Relaxed structures: P3121 AlPO4(0001) on P3121 AlAsO4(0001)

4 cells of AlPO4(0001) on 4 of AlAsO4(0001), with [11-20] along [11-20]; the film is strained by +1.4% and +1.4% in the plane and −0.9% along its normal. The learned potential PET-MAD placed the film on the substrate, for up to three pairs of terminations. DFT then relaxed up to 6 Å on each side of the interface, with the rest of the substrate held and the rest of the film rigid, and the same atoms of each slab alone.

The interface (44 Al, 20 As, 176 O and 24 P atoms), relaxed in r2SCAN+rVV10:
264
Lattice="9.917 0 0 -4.9585 8.5884 0 0 0 53.76" pbc="T T F"
O 3.494 8.471 7.003
O 1.293 5.022 7.283
O -2.058 8.518 7.276
O -1.445 3.901 7.4
O 5.782 4.18 7.445
Al 4.256 1.014 7.482
O 5.675 0.034 7.715
Al -2.66 5.194 7.785
As 0.023 4.566 8.147
As 7.442 0.261 8.182
O 3.868 2.511 8.36
O -3.512 6.684 8.49
As 4.735 3.927 8.773
As -2.834 8.201 8.798
O 7.306 1.677 9.046
O -1.172 5.628 8.974
O 3.72 5.197 9.136
O 1.161 0.906 9.186
O 0.611 3.686 9.505
O 2.937 7.861 9.57
O -1.623 8.152 9.944
O 5.757 3.74 10.054
Al 1.283 2.336 10.349
Al 3.776 6.564 10.344
Al 6.499 2.178 10.476
Al -1.051 6.541 10.475
O 2.931 2.506 11.009
O 0.546 6.844 11.016
O 5.448 6.797 10.998
O 7.91 2.769 11.23
O 5.39 1.583 11.743
O 0.441 1.688 11.752
O -2.026 5.998 11.819
O 2.933 5.977 11.778
As -1.114 1.929 12.338
As 3.845 1.929 12.338
As -3.593 6.223 12.338
As 1.366 6.223 12.338
O 3.237 0.441 12.831
O 8.195 0.441 12.831
O 0.758 4.735 12.831
O 5.716 4.735 12.831
O -1.241 2.978 13.652
O 3.717 2.978 13.652
O -3.72 7.272 13.652
O 1.238 7.272 13.652
Al 2.241 0 14.206
Al 7.199 0 14.206
Al -0.239 4.294 14.206
Al 4.72 4.294 14.206
O 1.238 1.317 14.76
O 6.197 1.317 14.76
O -1.241 5.611 14.76
O 3.717 5.611 14.76
O 0.758 3.853 15.581
O 5.716 3.853 15.581
O -1.722 8.147 15.581
O 3.237 8.147 15.581
As 1.366 2.365 16.074
As 6.324 2.365 16.074
As -1.114 6.66 16.074
As 3.845 6.66 16.074
O 2.958 2.583 16.567
O 7.917 2.583 16.567
O 0.479 6.877 16.567
O 5.437 6.877 16.567
O 0.521 1.73 17.388
O 5.48 1.73 17.388
O -1.958 6.025 17.388
O 3 6.025 17.388
Al -1.12 1.94 17.942
Al 3.838 1.94 17.942
Al -3.6 6.235 17.942
Al 1.359 6.235 17.942
O 3.199 0.414 18.496
O 8.158 0.414 18.496
O 0.72 4.708 18.496
O 5.679 4.708 18.496
O -1.236 3.024 19.317
O 3.722 3.024 19.317
O -3.716 7.318 19.317
O 1.243 7.318 19.317
As -0.251 4.289 19.8
As 4.707 4.289 19.8
As -2.731 8.584 19.8
As 2.228 8.584 19.8
O 1.271 1.277 20.285
O 6.229 1.277 20.285
O -1.209 5.571 20.285
O 3.75 5.572 20.285
O 0.693 3.862 21.12
O 5.651 3.862 21.12
O -1.786 8.157 21.12
O 3.172 8.157 21.12
Al 1.305 2.327 21.689
Al 6.264 2.327 21.689
Al -1.174 6.621 21.689
Al 3.784 6.621 21.689
O 2.893 2.652 22.351
O 7.851 2.652 22.351
O 0.413 6.946 22.351
O 5.372 6.946 22.351
O 0.35 1.58 22.962
O 5.309 1.58 22.962
O -2.129 5.874 22.962
O 2.83 5.874 22.962
As 3.774 1.877 23.552
As 8.733 1.877 23.552
As 1.295 6.171 23.552
As 6.253 6.171 23.552
O 2.982 0.459 23.971
O 7.941 0.459 23.972
O 0.503 4.754 23.971
O 5.462 4.754 23.971
O -1.096 2.77 24.963
O 3.863 2.77 24.963
O -3.575 7.064 24.963
O 1.384 7.064 24.963
Al -0.313 4.262 25.445
Al 4.646 4.262 25.445
Al -2.793 8.556 25.445
Al 2.166 8.556 25.445
O 0.768 0.787 26.132
O 5.727 0.787 26.133
O -1.711 5.081 26.133
O 3.248 5.081 26.133
O 0.908 4.271 26.688
O 5.866 4.271 26.688
O -1.572 8.565 26.688
O 3.387 8.565 26.688
P 4.788 0.255 27.229
P 9.747 0.255 27.229
P 2.309 4.549 27.229
P 7.267 4.549 27.229
O 2.857 3.234 27.78
O 7.816 3.234 27.78
O 0.378 7.528 27.78
O 5.336 7.528 27.78
O -0.219 1.281 28.358
O 4.74 1.282 28.358
O -2.698 5.576 28.358
O 2.261 5.576 28.358
Al -1.17 2.542 29.071
Al 3.789 2.542 29.071
Al -3.649 6.836 29.071
Al 1.309 6.836 29.071
O -0.168 3.776 29.779
O 4.79 3.776 29.779
O -2.648 8.07 29.779
O 2.311 8.07 29.779
O 2.77 1.877 30.322
O 7.729 1.877 30.322
O 0.291 6.171 30.322
O 5.249 6.171 30.322
P 2.281 0.542 30.881
P 7.239 0.542 30.88
P -0.198 4.836 30.88
P 4.76 4.836 30.881
O 0.856 0.728 31.401
O 5.815 0.728 31.401
O -1.623 5.022 31.401
O 3.335 5.022 31.401
O 3.177 0.085 32.032
O 8.136 0.085 32.032
O 0.698 4.379 32.032
O 5.657 4.379 32.032
Al 4.766 0.25 32.706
Al 9.724 0.25 32.706
Al 2.287 4.545 32.706
Al 7.245 4.545 32.706
O 2.874 3.05 33.374
O 7.832 3.05 33.374
O 0.395 7.344 33.374
O 5.353 7.344 33.374
O -0.229 1.476 33.95
O 4.729 1.476 33.95
O -2.708 5.77 33.95
O 2.25 5.77 33.95
P -1.158 2.563 34.488
P 3.801 2.563 34.488
P -3.637 6.857 34.488
P 1.322 6.857 34.488
O -0.297 3.714 34.996
O 4.662 3.714 34.996
O -2.776 8.008 34.996
O 2.183 8.008 34.996
O 2.94 2.029 35.63
O 7.899 2.029 35.63
O 0.461 6.323 35.63
O 5.419 6.323 35.63
Al 2.29 0.569 36.3
Al 7.249 0.569 36.3
Al -0.189 4.863 36.3
Al 4.769 4.863 36.3
O 0.701 0.805 36.968
O 5.66 0.805 36.968
O -1.778 5.1 36.968
O 3.18 5.1 36.968
O 0.889 4.282 37.545
O 5.848 4.282 37.545
O -1.59 8.576 37.545
O 3.369 8.576 37.545
P 4.774 0.249 38.083
P 9.733 0.249 38.083
P 2.295 4.543 38.083
P 7.254 4.543 38.083
O 2.863 3.223 38.592
O 7.822 3.223 38.592
O 0.384 7.517 38.592
O 5.342 7.517 38.592
O -0.214 1.262 39.224
O 4.744 1.262 39.224
O -2.694 5.556 39.224
O 2.265 5.556 39.224
Al -1.156 2.554 39.895
Al 3.803 2.554 39.895
Al -3.635 6.848 39.895
Al 1.323 6.848 39.895
O -0.154 3.81 40.563
O 4.804 3.81 40.563
O -2.634 8.104 40.563
O 2.325 8.104 40.563
O 2.759 1.909 41.138
O 7.717 1.909 41.138
O 0.279 6.204 41.138
O 5.238 6.204 41.138
P 2.346 0.544 41.698
P 7.294 0.551 41.691
P -0.134 4.838 41.698
P 4.815 4.845 41.691
O 0.967 0.703 42.345
O 5.904 0.682 42.29
O -1.512 4.998 42.345
O 3.425 4.976 42.29
O 3.315 0.051 42.761
O 8.254 0.086 42.777
O 0.835 4.345 42.761
O 5.775 4.38 42.777
Al 4.837 0.229 43.58
Al 9.745 0.231 43.596
Al 2.358 4.524 43.58
Al 7.265 4.525 43.596
O 2.689 2.873 44.241
O 0.21 7.167 44.241
O 7.762 2.986 44.297
O 5.282 7.28 44.297
O 0.073 1.729 44.746
O -2.407 6.024 44.746
O 4.745 1.498 44.758
O 2.266 5.792 44.758
P 4.014 2.729 45.315
O -0.316 4.221 45.3
P 1.535 7.023 45.315
O -2.795 8.515 45.3
Al 1.802 1.64 45.365
P -1.064 2.842 45.386
O 4.756 3.983 45.386
Al -0.677 5.934 45.365
P -3.543 7.136 45.386
O 2.277 8.277 45.386
O 3.066 2.25 46.46
O 0.586 6.544 46.46
O 8.53 2.374 46.72
O 6.051 6.668 46.72

The strained slab of P3121 AlPO4(0001) alone (24 Al, 96 O and 24 P atoms), relaxed in r2SCAN+rVV10:
144
Lattice="9.917 0 0 -4.9585 8.5884 0 0 0 34.56" pbc="T T F"
O 0.153 0.114 6.805
O -0.064 8.113 7.012
O 3.696 5.013 7.19
O 7.02 4.972 7.202
O 1.333 5.371 7.457
Al 1.367 7.179 7.522
Al 5.309 5.334 7.645
O 2.96 7.83 7.814
P 4.448 8.286 8.034
P 2.551 4.767 8.204
P -0.704 8.274 8.438
O 8.062 2.986 8.62
P 7.15 4.197 8.565
O 5.24 6.897 8.591
O 2.579 3.314 8.678
O 5.626 3.898 8.729
O -2.038 7.659 8.656
O 4.397 1.125 8.941
O 0.507 7.428 9.129
O 9.459 0.656 9.261
O 2.671 5.614 9.491
O -2.362 5.2 9.648
Al 3.654 2.435 9.883
Al -1.067 2.167 9.992
Al -3.369 6.643 9.955
Al 1.502 6.595 10.342
O 2.663 1.561 11.047
O -0.238 3.416 10.957
O 4.55 3.399 11.05
O 2.354 7.887 11.002
O 5.288 5.817 11.053
O -2.772 7.7 11.141
O 7.676 1.726 11.207
O 0.262 5.842 11.194
P 2.246 0.394 11.93
P -0.248 4.612 11.928
P 4.739 4.672 11.89
P 7.23 0.478 11.954
O 0.86 0.727 12.468
O 5.819 0.727 12.468
O -1.619 5.021 12.468
O 3.339 5.021 12.468
O 3.182 0.084 13.099
O 8.14 0.084 13.099
O 0.702 4.378 13.099
O 5.661 4.378 13.099
Al 4.77 0.249 13.773
Al 9.728 0.249 13.773
Al 2.291 4.543 13.773
Al 7.249 4.543 13.773
O 2.878 3.048 14.441
O 7.836 3.048 14.441
O 0.399 7.343 14.441
O 5.357 7.343 14.441
O -0.225 1.475 15.017
O 4.733 1.475 15.017
O -2.704 5.769 15.017
O 2.254 5.769 15.017
P -1.154 2.562 15.555
P 3.805 2.562 15.555
P -3.633 6.856 15.555
P 1.326 6.856 15.555
O -0.293 3.713 16.063
O 4.666 3.713 16.063
O -2.772 8.007 16.063
O 2.187 8.007 16.063
O 2.944 2.028 16.697
O 7.903 2.028 16.697
O 0.465 6.322 16.697
O 5.423 6.322 16.697
Al 2.294 0.568 17.367
Al 7.253 0.568 17.367
Al -0.185 4.862 17.367
Al 4.773 4.862 17.367
O 0.705 0.804 18.034
O 5.664 0.804 18.034
O -1.774 5.098 18.034
O 3.184 5.098 18.034
O 0.894 4.281 18.612
O 5.852 4.281 18.612
O -1.586 8.575 18.612
O 3.373 8.575 18.612
P 4.778 0.247 19.15
P 9.737 0.247 19.15
P 2.299 4.542 19.15
P 7.258 4.542 19.15
O 2.867 3.222 19.659
O 7.826 3.222 19.659
O 0.388 7.516 19.659
O 5.346 7.516 19.659
O -0.21 1.26 20.291
O 4.748 1.26 20.291
O -2.69 5.555 20.291
O 2.269 5.555 20.291
Al -1.152 2.552 20.962
Al 3.807 2.552 20.962
Al -3.631 6.846 20.962
Al 1.328 6.846 20.962
O -0.15 3.809 21.63
O 4.808 3.809 21.63
O -2.63 8.103 21.63
O 2.329 8.103 21.63
O 2.763 1.908 22.205
O 7.721 1.908 22.205
O 0.283 6.203 22.205
O 5.242 6.203 22.205
P 2.35 0.543 22.765
P 7.298 0.549 22.758
P -0.129 4.837 22.765
P 4.819 4.844 22.758
O 0.971 0.702 23.412
O 5.908 0.681 23.357
O -1.508 4.996 23.412
O 3.429 4.975 23.357
O 3.319 0.05 23.828
O 8.258 0.085 23.844
O 0.839 4.344 23.828
O 5.779 4.379 23.844
Al 4.841 0.228 24.647
Al 2.362 4.522 24.647
Al 9.749 0.23 24.663
Al 7.269 4.524 24.663
O 2.693 2.872 25.308
O 0.214 7.166 25.308
O 7.766 2.984 25.364
O 5.286 7.279 25.364
O 4.749 1.497 25.825
O 0.077 1.728 25.813
O 2.27 5.791 25.825
O -2.403 6.022 25.813
Al 1.806 1.639 26.432
P 4.018 2.728 26.382
O -0.312 4.22 26.367
Al -0.673 5.933 26.432
P 1.539 7.022 26.382
O -2.791 8.514 26.367
P -1.06 2.841 26.453
O 4.761 3.982 26.453
P -3.539 7.135 26.453
O 2.281 8.276 26.453
O 3.07 2.249 27.527
O 0.59 6.543 27.527
O 8.534 2.372 27.787
O 6.055 6.667 27.787
